Relaxed structures: R-3c IrF3(10-14) on Pnma Ca2Si(001)

1 cell of IrF3(10-14) on 1 of Ca2Si(001), with [1-210] along [010]; the film is strained by +4.8% and −1.6% in the plane and +0.2% along its normal. The learned potential PET-MAD placed the film on the substrate, for up to three pairs of terminations. DFT then relaxed up to 6 Å on each side of the interface, with the rest of the substrate held and the rest of the film rigid, and the same atoms of each slab alone.

The interface (20 Ca, 42 F, 14 Ir and 10 Si atoms), relaxed in r2SCAN+rVV10:
86
Lattice="4.809 0 0 0 7.5898 0 0 0 56" pbc="T T F"
Ca 3.606 3.542 7.501
Si 1.2 1.941 8.131
Ca 1.194 6.577 8.146
Ca 3.605 1.074 9.619
Si 3.599 5.679 9.774
Ca 1.201 3.678 10.524
Ca 1.206 7.482 11.793
Si 3.607 1.921 12.465
Ca 3.607 4.967 12.725
Ca 1.202 2.623 14.078
Si 1.202 5.669 14.338
Ca 3.607 0.145 15.009
Ca 3.607 3.94 16.294
Si 1.202 1.874 16.964
Ca 1.202 6.418 17.224
Ca 3.607 1.172 18.577
Si 3.607 5.716 18.837
Ca 1.202 3.65 19.508
Ca 1.202 7.444 20.793
Si 3.607 1.921 21.463
Ca 3.607 4.967 21.724
Ca 1.202 2.623 23.076
Si 1.202 5.669 23.336
Ca 3.63 0.123 23.677
Si 1.239 7.387 25.245
Ca 3.624 5.247 25.54
Ca 3.88 1.263 27.107
F 1.179 1.193 28.07
Si 3.583 4.365 28.239
F 3.465 7.565 28.761
Ca 1.47 6.74 29.504
Ca 1.078 2.703 29.785
Ir 3.58 4.526 30.437
Ir 3.914 0.719 30.652
F 4.44 6.352 30.741
F 3.055 2.592 30.808
F 0.608 3.723 31.703
F 1.818 7.371 31.667
F 2.93 4.829 32.53
F 4.372 1.098 32.556
F 2.004 2.235 33.435
Ir 1.202 0.34 33.486
Ir 1.321 4.158 33.501
F 0.501 6.03 33.516
F 4.459 3.441 34.364
F 2.879 7.239 34.353
F 0.521 0.834 35.309
F 2.029 4.632 35.309
Ir 3.68 0.081 36.157
F 2.928 1.98 36.153
Ir 3.68 3.878 36.156
F 4.435 5.774 36.157
F 0.524 3.127 37.002
F 2.027 6.921 37.003
F 4.433 0.502 37.966
F 2.926 4.293 37.966
F 2.03 1.644 38.814
Ir 1.275 3.54 38.813
F 0.523 5.439 38.809
Ir 1.275 7.337 38.813
F 4.431 2.791 39.66
F 2.929 6.587 39.658
F 0.521 0.163 40.623
F 2.029 3.961 40.622
F 2.928 1.309 41.466
Ir 3.68 3.207 41.469
F 4.435 5.103 41.471
Ir 3.68 7 41.47
F 0.524 2.456 42.315
F 2.027 6.25 42.316
F 2.912 3.558 43.297
F 4.435 7.387 43.286
F 2.026 0.895 44.139
Ir 1.267 6.601 44.146
Ir 1.262 2.785 44.156
F 0.52 4.691 44.155
F 4.446 2.002 45.017
F 2.885 5.818 45.017
F 0.499 7.034 45.941
F 1.904 3.03 46.06
Ir 3.657 2.461 46.799
F 4.426 4.349 46.832
F 2.932 0.533 46.916
Ir 3.675 6.223 46.852
F 2.178 5.402 47.676
F 4.467 6.598 48.519

The strained slab of R-3c IrF3(10-14) alone (42 F and 14 Ir atoms), relaxed in r2SCAN+rVV10:
56
Lattice="4.809 0 0 0 7.5898 0 0 0 33.6" pbc="T T F"
F 3.124 0.561 7.134
F 0.642 1.731 7.991
F 4.666 6.637 8.747
Ir 3.928 0.95 8.788
F 3.186 2.84 8.793
Ir 3.922 4.729 8.825
F 0.924 4.178 9.569
F 2.305 0.121 9.691
F 4.717 1.377 10.616
F 3.157 5.181 10.637
Ir 1.524 0.581 11.468
F 2.269 2.492 11.468
Ir 1.535 4.396 11.461
F 0.776 6.28 11.473
F 4.691 3.624 12.316
F 3.165 7.381 12.325
F 0.762 0.948 13.29
F 2.27 4.746 13.29
Ir 3.921 0.195 14.138
F 3.169 2.094 14.134
Ir 3.92 3.992 14.137
F 4.675 5.888 14.138
F 0.765 3.241 14.983
F 2.267 7.035 14.984
F 4.674 0.616 15.946
F 3.167 4.407 15.947
F 2.271 1.758 16.795
Ir 1.516 3.654 16.794
F 0.764 5.553 16.79
Ir 1.516 7.452 16.794
F 4.672 2.905 17.641
F 3.169 6.701 17.639
F 0.762 0.277 18.603
F 2.27 4.075 18.603
F 3.169 1.423 19.447
Ir 3.92 3.321 19.45
F 4.675 5.217 19.451
Ir 3.921 7.114 19.451
F 0.765 2.571 20.296
F 2.267 6.364 20.297
F 3.153 3.672 21.278
F 4.676 7.501 21.267
F 2.266 1.01 22.12
Ir 1.502 2.9 22.137
F 0.76 4.805 22.136
Ir 1.508 6.715 22.127
F 4.687 2.116 22.998
F 3.126 5.932 22.998
F 0.74 7.149 23.921
F 2.145 3.144 24.041
Ir 3.898 2.575 24.78
F 4.666 4.463 24.813
Ir 3.916 6.337 24.833
F 3.172 0.647 24.897
F 2.419 5.516 25.657
F 4.708 6.712 26.5

The interface (20 Ca, 42 F, 14 Ir and 10 Si atoms), relaxed in r2SCAN+rVV10:
86
Lattice="4.809 0 0 0 7.5898 0 0 0 53.76" pbc="T T F"
Ca 3.606 3.542 6.893
Si 1.2 1.941 7.522
Ca 1.194 6.577 7.538
Ca 3.605 1.074 9.011
Si 3.599 5.679 9.166
Ca 1.201 3.678 9.916
Ca 1.206 7.482 11.185
Si 3.607 1.921 11.857
Ca 3.607 4.967 12.117
Ca 1.202 2.623 13.47
Si 1.202 5.669 13.73
Ca 3.607 0.145 14.4
Ca 3.607 3.94 15.686
Si 1.202 1.874 16.356
Ca 1.202 6.418 16.616
Ca 3.607 1.172 17.969
Si 3.607 5.716 18.229
Ca 1.202 3.65 18.899
Ca 1.202 7.444 20.185
Si 3.607 1.921 20.855
Ca 3.607 4.967 21.115
Ca 1.202 2.623 22.468
Si 1.202 5.669 22.728
Ca 3.616 0.143 23.454
Ca 3.631 3.796 24.714
Si 1.15 1.762 25.248
Ca 1.252 6.329 25.722
Ca 3.497 1.039 27.108
Si 3.739 5.516 27.101
Ca 0.989 3.6 28.258
F 1.484 5.766 28.425
F 0.123 1.591 28.706
F 2.551 0.468 29.158
Ir 3.277 6.148 29.308
Ir 3.271 2.398 29.526
F 4.021 4.282 29.78
F 0.082 6.818 30.345
F 1.624 3.17 30.425
F 2.468 5.891 31.332
F 4.052 1.917 31.608
F 1.591 0.85 32.188
Ir 0.832 6.544 32.233
Ir 0.865 2.757 32.293
F 0.108 4.646 32.314
F 2.508 3.604 33.109
F 3.995 7.305 33.105
F 0.085 2.405 34.068
F 1.593 6.196 34.068
F 2.492 1.259 34.912
Ir 3.244 3.158 34.916
F 3.999 5.054 34.916
Ir 3.244 6.95 34.915
F 0.088 0.111 35.761
F 1.591 3.907 35.762
F 3.998 2.736 36.724
F 2.49 6.535 36.725
F 1.594 1.595 37.573
Ir 0.839 3.491 37.572
F 0.087 5.389 37.568
Ir 0.839 7.288 37.572
F 3.995 0.448 38.419
F 2.493 4.241 38.417
F 0.085 3.075 39.381
F 1.593 6.867 39.381
Ir 3.244 0.031 40.228
F 2.492 1.929 40.225
Ir 3.244 3.828 40.229
F 3.999 5.725 40.229
F 0.088 0.782 41.074
F 1.591 4.578 41.075
F 4.016 3.467 42.05
F 2.472 7.265 42.052
Ir 0.829 0.43 42.919
F 1.586 2.327 42.934
Ir 0.85 4.223 42.92
F 0.096 6.122 42.934
F 3.961 1.166 43.794
F 2.531 4.955 43.792
F 1.611 0.101 44.723
F 0.073 3.893 44.727
Ir 3.268 0.905 45.632
Ir 3.221 4.7 45.629
F 2.508 2.789 45.728
F 3.985 6.583 45.727
F 4.607 1.538 46.816
F 1.864 5.336 46.792

The strained slab of R-3c IrF3(10-14) alone (42 F and 14 Ir atoms), relaxed in r2SCAN+rVV10:
56
Lattice="4.809 0 0 0 7.5898 0 0 0 32" pbc="T T F"
F 4.662 1.75 6.781
F 1.879 5.541 6.793
F 2.539 0.469 7.938
F 4.01 4.264 7.936
Ir 3.32 2.354 7.974
Ir 3.23 6.149 7.976
F 1.659 3.175 8.882
F 0.082 6.974 8.88
F 3.953 2.156 9.835
F 2.592 5.947 9.835
F 1.604 0.95 10.654
Ir 0.853 2.844 10.661
F 0.133 4.744 10.655
Ir 0.885 6.639 10.66
F 2.492 3.602 11.532
F 4.054 7.394 11.531
F 0.114 2.47 12.497
F 1.622 6.261 12.497
F 2.521 1.324 13.34
Ir 3.273 3.223 13.344
F 4.027 5.12 13.345
Ir 3.272 7.016 13.344
F 0.117 0.176 14.189
F 1.619 3.973 14.191
F 4.026 2.802 15.153
F 2.519 6.6 15.154
F 1.623 1.66 16.002
Ir 0.868 3.556 16
F 0.116 5.454 15.997
Ir 0.868 7.353 16.001
F 4.024 0.513 16.847
F 2.521 4.307 16.846
F 0.114 3.141 17.81
F 1.622 6.932 17.81
Ir 3.272 0.097 18.657
F 2.521 1.995 18.653
Ir 3.273 3.894 18.657
F 4.027 5.79 18.658
F 0.117 0.847 19.502
F 1.619 4.643 19.504
F 4.045 3.533 20.479
F 2.501 7.33 20.48
Ir 0.858 0.496 21.348
Ir 0.878 4.288 21.348
F 1.614 2.392 21.363
F 0.125 6.187 21.362
F 3.989 1.232 22.223
F 2.56 5.02 22.221
F 1.64 0.166 23.152
F 0.101 3.959 23.156
Ir 3.297 0.97 24.061
Ir 3.25 4.766 24.058
F 2.537 2.855 24.157
F 4.014 6.648 24.156
F 4.636 1.603 25.245
F 1.892 5.401 25.221
